Relaxed surfaces of FeGa2Sb2Ni15 (R-3m)

Miller indices refer to the conventional cell with roughly a = 5.1 Å, c = 31.1 Å. A slab's termination, or an adsorbate's site, needn't be the most stable one. Unless it was free, the lattice is the bulk crystal's, which may come from another functional.

A (0001) slab (1 Fe, 2 Ga, 15 Ni and 2 Sb atoms, net moment 10.7 μB), relaxed in r2SCAN with the first 4 atoms held:
20
Lattice="5.0902 0 0 -2.5451 4.4082 0 0 0 22.6403" pbc="T T F"
Ni 1.261 0.728 11.32
Ni 3.829 0.728 11.32
Sb 0 2.939 11.253
Ni 2.545 2.952 11.32
Ga 0 0 7.066
Ni -1.27 2.205 7.242
Ni 1.27 2.205 7.242
Ni 0 4.406 7.242
Ni 0 1.434 9.175
Ni -1.303 3.691 9.175
Ni 1.303 3.691 9.175
Ga 2.545 1.469 9.252
Fe 0 0 13.359
Ni 2.545 0.037 13.39
Ni 1.305 2.186 13.39
Ni 3.786 2.186 13.39
Ni 0 1.461 15.321
Ni -1.28 3.678 15.321
Ni 1.28 3.678 15.321
Sb 2.545 1.469 15.848

A (10-11) slab (3 Fe, 6 Ga, 45 Ni and 6 Sb atoms, net moment 27.9 μB), relaxed in r2SCAN with the first 24 atoms held:
60
Lattice="5.0902 0 0 -2.5451 10.4684 0 0 0 26.9444" pbc="T T F"
Sb 0 8.572 11.075
Ni 2.545 8.636 11.053
Ni 1.273 0.309 11.505
Ni 3.818 0.309 11.505
Sb 0 2.515 11.934
Ni 2.545 2.451 11.957
Ni 1.298 4.668 12.386
Ni 3.792 4.668 12.386
Ni 0 6.735 12.85
Ga 2.545 6.793 12.811
Ni -1.261 8.949 13.255
Ni 1.261 8.949 13.255
Ni 0 0.619 13.687
Fe 2.545 0.619 13.687
Ni 1.284 2.757 14.119
Ni 3.806 2.757 14.119
Ni 2.545 4.971 14.524
Ga 0 4.912 14.562
Ni -1.247 7.038 14.988
Ni 1.247 7.038 14.988
Sb 2.545 9.19 15.44
Ni 0 9.255 15.417
Ni 1.273 0.928 15.869
Ni 3.818 0.928 15.869
Sb 2.545 2.086 7.192
Ni -1.255 10.271 7.388
Ni 1.255 10.271 7.388
Ni 0 1.896 7.692
Ni 1.248 4.088 8.161
Ni 3.842 4.088 8.161
Ga 0 6.23 8.38
Ni 2.545 6.189 8.556
Ni -1.296 8.313 8.849
Ni 1.296 8.313 8.849
Ni 2.545 0.04 9.375
Fe 2.545 10.461 9.358
Ni 1.299 2.142 9.725
Ni 3.791 2.142 9.725
Ga 2.545 4.304 10.248
Ni 0 4.382 10.204
Ni -1.291 6.434 10.63
Ni 1.291 6.434 10.63
Ni 0 3.062 16.339
Sb 2.545 3.096 16.335
Ni -1.254 5.274 16.732
Ni 1.254 5.274 16.732
Ga 0 7.417 17.119
Ni 2.545 7.327 17.168
Ni -1.26 9.598 17.62
Ni 1.26 9.598 17.62
Ni 2.545 1.221 18.121
Fe 0 1.266 18.093
Ni 1.241 3.409 18.488
Ni 3.849 3.409 18.488
Ni 0 5.536 18.807
Ga 2.545 5.497 18.982
Ni -1.281 7.623 19.202
Ni 1.281 7.623 19.202
Ni 2.545 9.72 19.632
Sb 0 9.774 19.966

A (10-14) slab (3 Fe, 6 Ga, 45 Ni and 6 Sb atoms, net moment 27.3 μB), relaxed in r2SCAN with the first 24 atoms held:
60
Lattice="5.0902 0 0 0 11.9153 0 0 0 25.4067" pbc="T T F"
Ni 2.545 2.182 10.541
Ga 0 2.141 10.598
Ni 1.284 11.889 10.975
Ni 3.806 11.889 10.975
Ni 0 9.741 11.356
Fe 2.545 9.741 11.356
Ni 1.284 7.593 11.737
Ni 3.806 7.593 11.737
Ga 0 5.425 12.114
Ni 2.545 5.384 12.171
Ni 1.247 3.291 12.497
Ni 3.843 3.291 12.497
Ni 0 1.071 12.909
Sb 2.545 1.123 12.865
Ni 1.273 10.828 13.273
Ni 3.818 10.828 13.273
Ni 2.545 8.67 13.637
Sb 0 8.618 13.682
Ni 1.298 6.45 14.05
Ni 3.792 6.45 14.05
Ga 2.545 4.316 14.432
Ni 0 4.356 14.375
Ni 1.261 2.148 14.809
Ni 3.829 2.148 14.809
Ni 1.307 9.423 7.229
Ni 3.783 9.423 7.229
Fe 0 7.443 7.608
Ni 2.545 7.432 7.569
Ni 1.245 5.346 7.952
Ni 3.846 5.346 7.952
Ga 2.545 3.259 8.184
Ni 0 3.268 8.386
Ni 1.317 1.206 8.741
Ni 3.774 1.206 8.741
Sb 0 10.997 8.724
Ni 2.545 10.819 9.074
Ni 1.246 8.689 9.479
Ni 3.844 8.689 9.479
Ni 0 6.467 9.828
Sb 2.545 6.461 9.846
Ni 1.259 4.267 10.232
Ni 3.831 4.267 10.232
Fe 0 11.906 15.169
Ni 2.545 11.875 15.196
Ni 1.299 9.793 15.585
Ni 3.791 9.793 15.585
Ni 0 7.547 15.942
Ga 2.545 7.573 15.876
Ni 1.271 5.408 16.341
Ni 3.819 5.408 16.341
Ni 2.545 3.216 16.644
Sb 0 3.24 16.948
Ni 1.286 1.003 16.987
Ni 3.804 1.003 16.987
Ni 0 10.807 17.373
Ni 1.262 8.642 17.736
Ni 3.828 8.642 17.736
Sb 2.545 10.862 17.922
Ni 2.545 6.563 18.068
Ga 0 6.592 18.162
